Relaxed structures from a DFT study of interstitial N in Si3N4 (P63/m)

They can include metastable forms and reference structures, such as a clean host or a free molecule. Learned potentials proposed many of the starting structures, and made any amorphous part.

A periodic cell (N97Si72, charge -2, net moment 1 μB), relaxed in HSE06:
169
Lattice="0 -13.173 0 11.4082 -6.5865 0 -3.8027 6.5865 11.6245" pbc="T T T"
N 3.807 -2.185 0.65
N 8.622 -15.352 0.733
Si 5.398 -14.674 0.721
Si 10.027 -14.33 0.726
N 5.205 -12.956 0.727
N 8.992 -11.205 0.733
N 1.395 -11.144 0.729
Si -0.217 -10.49 0.695
Si 7.406 -10.501 0.722
N 4.829 -8.747 0.738
Si 1.59 -8.127 0.72
Si 9.194 -8.111 0.695
Si 6.244 -7.742 0.724
N 1.424 -6.396 0.735
N 8.949 -6.39 0.734
N 5.161 -4.62 0.735
Si 3.584 -3.908 0.719
N 1.059 -2.232 0.727
Si 2.41 -1.149 0.673
N -0.007 -8.781 0.761
N 7.612 -8.792 0.753
N 10.392 -17.591 2.169
Si 7.813 -15.849 2.177
N 6.226 -15.14 2.177
N 2.386 -13.381 2.151
N 9.999 -13.382 2.191
Si 5.185 -12.011 2.179
Si 9.82 -11.657 2.18
Si 2.208 -11.648 2.17
N 3.803 -10.975 2.186
N 6.593 -11.002 2.184
Si 4.016 -9.256 2.178
N 2.428 -8.558 2.189
N 10.043 -8.547 2.166
N 6.196 -6.792 2.188
Si 1.384 -5.436 2.175
Si 8.983 -5.437 2.178
Si 6.01 -5.07 2.181
N 0.003 -4.395 2.186
N 2.784 -4.406 2.179
N 7.602 -4.391 2.188
Si 0.216 -2.677 2.175
N 8.621 -15.347 3.631
Si 5.398 -14.691 3.637
Si 10.024 -14.325 3.648
N 5.211 -12.967 3.628
N 1.371 -11.207 3.626
N 8.982 -11.207 3.634
Si -0.215 -10.501 3.623
Si 7.395 -10.502 3.641
N 4.821 -8.762 3.638
N 7.608 -8.785 3.632
Si 1.591 -8.106 3.635
Si 9.203 -8.11 3.622
Si 6.228 -7.743 3.636
N 1.412 -6.38 3.634
N 9.019 -6.383 3.633
N 5.179 -4.614 3.636
Si 3.594 -3.91 3.632
N 1.022 -2.176 3.627
N 3.805 -2.193 3.601
Si 2.421 -1.151 3.611
N -0.002 -8.782 3.661
Si 5.18 -12.022 5.086
Si 2.206 -11.658 5.08
N 3.798 -10.978 5.076
N 6.591 -11.008 5.094
Si 4.011 -9.263 5.09
N 2.422 -8.555 5.093
N -1.416 -6.795 5.109
N 6.194 -6.794 5.087
Si 1.383 -5.424 5.085
Si 8.989 -5.437 5.088
Si -1.593 -5.061 5.09
Si 6.017 -5.07 5.09
N 0.002 -4.388 5.077
N 2.79 -4.413 5.083
N 7.608 -4.395 5.078
Si 0.214 -2.668 5.085
Si 7.82 -2.677 5.086
N -1.371 -1.971 5.075
N 6.238 -1.959 5.091
N 2.395 -0.206 5.066
N -1.021 2.182 5.081
N 8.663 -15.404 6.532
N 5.146 -12.976 6.528
N 1.357 -11.208 6.525
N 9.002 -11.143 6.532
Si -0.22 -10.494 6.541
N 4.819 -8.767 6.535
N 7.598 -8.782 6.513
Si 1.595 -8.087 6.547
Si 9.196 -8.128 6.542
Si 6.224 -7.744 6.549
N 1.404 -6.369 6.537
N 9.029 -6.396 6.529
N 5.189 -4.616 6.537
Si 3.604 -3.914 6.545
N 1.028 -2.16 6.525
N 3.81 -2.205 6.5
Si 2.441 -1.155 6.532
Si 7.388 -10.491 6.568
N 0.004 -8.772 6.614
Si -1.393 -7.735 6.587
Si 5.391 -1.524 6.565
Si 5.087 -11.985 7.958
N 6.549 -11.055 7.956
N 3.741 -10.936 7.963
Si 4.008 -9.235 8
N 2.435 -8.512 7.989
N 6.169 -6.816 7.992
N -1.483 -6.735 7.979
Si 1.425 -5.411 7.996
Si 5.997 -5.106 8.004
Si -1.52 -4.997 7.962
N 7.603 -4.456 7.972
N 0.061 -4.358 7.971
N 2.826 -4.426 7.99
Si 7.827 -2.765 7.965
Si 0.228 -2.63 7.998
N -1.37 -1.979 7.981
N 6.3 -1.951 7.958
N 2.403 -0.209 7.971
Si -2.409 1.114 7.998
Si 2.182 1.495 7.985
N -1.022 2.168 7.982
N 7.534 -13.145 9.443
Si 7.395 -11.401 9.444
N 0.06 -8.829 9.444
N 4.797 -8.751 9.446
N 7.606 -8.788 9.448
Si 1.609 -8.067 9.446
Si 6.282 -7.815 9.448
Si -2.306 -7.229 9.443
N 1.432 -6.356 9.445
N -2.296 -4.552 9.443
N 5.185 -4.646 9.447
Si 3.64 -3.828 9.445
N 3.819 -2.192 9.44
N 1.007 -2.118 9.444
Si -2.278 -1.584 9.444
Si 2.515 -1.188 9.441
Si 6.14 -1.038 9.443
N -2.332 0.191 9.444
N 5.038 0.302 9.444
N 1.348 1.89 9.442
Si -0.214 2.637 9.442
N -2.792 4.278 9.442
N 6.549 -11.055 10.932
N 3.741 -10.936 10.926
Si 4.008 -9.234 10.892
N 2.436 -8.512 10.903
N 6.169 -6.816 10.905
N -1.482 -6.735 10.906
Si 1.425 -5.412 10.894
Si 5.997 -5.106 10.89
Si -1.52 -4.997 10.924
N 7.603 -4.456 10.916
N 0.061 -4.358 10.916
N 2.826 -4.425 10.901
Si 7.827 -2.765 10.92
Si 0.228 -2.63 10.889
N -1.37 -1.979 10.907
N 6.3 -1.951 10.927
N 2.402 -0.208 10.91
Si -2.409 1.115 10.889
Si 5.087 1.188 10.93
Si 2.182 1.495 10.9
N -1.022 2.167 10.903

A periodic cell (N97Si72, charge -3), relaxed in HSE06:
169
Lattice="0 -13.173 0 11.4082 -6.5865 0 -3.8027 6.5865 11.6245" pbc="T T T"
N 9.566 -6.404 0.621
N 8.624 -15.289 0.744
Si 5.395 -14.683 0.73
Si 10.048 -14.314 0.738
N 5.195 -12.958 0.716
N 1.365 -11.198 0.723
N 8.969 -11.203 0.725
Si -0.239 -10.498 0.747
Si 7.384 -10.439 0.72
N 0.019 -8.767 0.729
N 4.896 -8.839 0.717
N 7.632 -8.745 0.721
Si 1.615 -8.111 0.733
Si 9.248 -8.086 0.701
N 1.433 -6.381 0.729
N 5.203 -4.565 0.728
Si 3.632 -3.914 0.734
N 1.003 -2.176 0.722
N 3.796 -2.182 0.725
Si 2.409 -1.155 0.727
Si 6.301 -7.553 0.861
N 7.297 -6.186 1.3
Si 8.737 -5.51 2.024
Si 6.103 -5.22 2.131
N 10.318 -17.549 2.16
Si 7.817 -15.765 2.224
N 6.236 -15.04 2.184
N 2.375 -13.38 2.178
N 10.025 -13.354 2.19
Si 5.171 -12.009 2.174
Si 2.198 -11.646 2.179
Si 9.808 -11.631 2.18
N 3.786 -10.985 2.174
N 6.587 -11.005 2.169
Si 4.059 -9.247 2.174
N 2.448 -8.56 2.189
N 10.004 -8.61 2.193
Si 1.4 -5.428 2.18
N 0.006 -4.395 2.18
N 2.792 -4.4 2.181
Si 0.189 -2.675 2.179
N 5.411 -6.913 2.363
N 7.591 -4.214 2.382
Si 5.382 -14.685 3.631
Si 10.054 -14.297 3.648
N 5.185 -12.957 3.638
N 1.345 -11.21 3.631
N 8.958 -11.185 3.637
Si -0.265 -10.504 3.585
Si 7.357 -10.461 3.625
N 0.006 -8.776 3.642
N 7.53 -8.739 3.624
Si 1.603 -8.118 3.634
Si 9.137 -8.081 3.61
N 1.417 -6.384 3.636
N 9.005 -6.37 3.609
N 5.213 -4.57 3.645
Si 3.638 -3.93 3.628
N 1.003 -2.174 3.626
N 3.793 -2.194 3.632
Si 2.41 -1.166 3.623
N 8.622 -15.234 3.677
N 4.827 -8.989 3.722
Si 6.038 -7.762 3.664
Si 8.98 -5.429 5.043
Si 5.169 -12.028 5.093
Si 2.166 -11.68 5.088
N 3.758 -11.04 5.148
N 6.58 -11.013 5.09
Si 3.982 -9.339 5.135
N 2.424 -8.571 5.103
N -1.373 -6.765 5.107
N 6.129 -6.797 5.121
Si 1.382 -5.426 5.081
Si 6.004 -5.056 5.073
Si -1.599 -5.048 5.082
N -0.004 -4.383 5.077
N 2.784 -4.411 5.084
N 7.606 -4.387 5.147
Si 0.185 -2.664 5.07
Si 7.815 -2.672 5.081
N -1.407 -1.976 5.07
N 6.226 -1.959 5.086
N 2.355 -0.228 5.08
N -1.03 2.193 5.081
N 8.621 -15.336 6.543
N 5.219 -12.977 6.547
N 8.973 -11.201 6.54
Si -0.219 -10.498 6.532
Si 7.384 -10.495 6.532
N -0.003 -8.779 6.55
N 7.594 -8.78 6.538
Si 1.591 -8.11 6.547
Si 9.186 -8.099 6.527
Si -1.38 -7.736 6.542
Si 6.202 -7.746 6.549
N 1.414 -6.384 6.536
N 9.024 -6.375 6.528
Si 3.593 -3.916 6.534
N 1.001 -2.186 6.527
N 3.793 -2.197 6.533
Si 5.39 -1.529 6.536
Si 2.405 -1.165 6.535
N 1.358 -11.215 6.551
N 4.814 -8.796 6.568
N 5.178 -4.604 6.551
Si 5.192 -12.025 7.999
N 3.806 -10.991 8.006
N 6.588 -10.987 7.989
Si 4.017 -9.275 8.024
N 2.432 -8.558 8.001
N -1.413 -6.795 7.999
N 6.19 -6.79 7.998
Si 1.383 -5.439 7.991
Si -1.597 -5.072 7.99
Si 6.014 -5.063 7.992
N -0.006 -4.411 7.969
N 2.784 -4.42 7.988
N 7.612 -4.395 8.009
Si 0.201 -2.696 7.981
Si 7.817 -2.679 7.989
N -1.377 -1.974 7.979
N 6.226 -1.991 7.982
N 2.372 -0.218 7.981
Si -2.409 1.158 7.984
Si 2.207 1.51 8.015
N -1.007 2.18 8
Si 7.408 -10.46 9.432
N 7.627 -8.75 9.424
N 1.413 -6.387 9.444
N -2.426 -4.609 9.435
N 5.175 -4.624 9.445
Si 3.589 -3.908 9.444
N 1.014 -2.235 9.419
N 3.789 -2.195 9.422
Si -2.184 -1.512 9.447
Si 5.388 -1.543 9.441
Si 2.379 -1.17 9.448
N -2.362 0.211 9.441
N 5.259 0.189 9.431
N -2.779 4.406 9.44
N 0.008 -8.783 9.451
N 4.827 -8.746 9.461
Si 1.603 -8.116 9.461
Si -1.377 -7.749 9.451
Si 6.232 -7.73 9.455
N 1.418 1.991 9.47
Si -0.172 2.662 9.458
N 2.243 -0.24 10.841
Si 5.296 -12.041 10.902
N 3.883 -10.993 10.888
N 6.601 -10.899 10.861
Si 4.04 -9.28 10.929
N 2.447 -8.555 10.908
N -1.424 -6.793 10.895
N 6.218 -6.779 10.902
Si 1.379 -5.425 10.896
Si -1.6 -5.061 10.9
Si 6.016 -5.055 10.905
N -0.009 -4.403 10.876
N 2.789 -4.417 10.891
N 7.623 -4.409 10.9
Si 0.252 -2.683 10.923
Si 7.818 -2.694 10.888
N 6.216 -2.077 10.857
N -1.35 -1.967 10.898
Si -2.396 1.153 10.901
N -1.007 2.184 10.902
Si 2.281 1.472 10.971
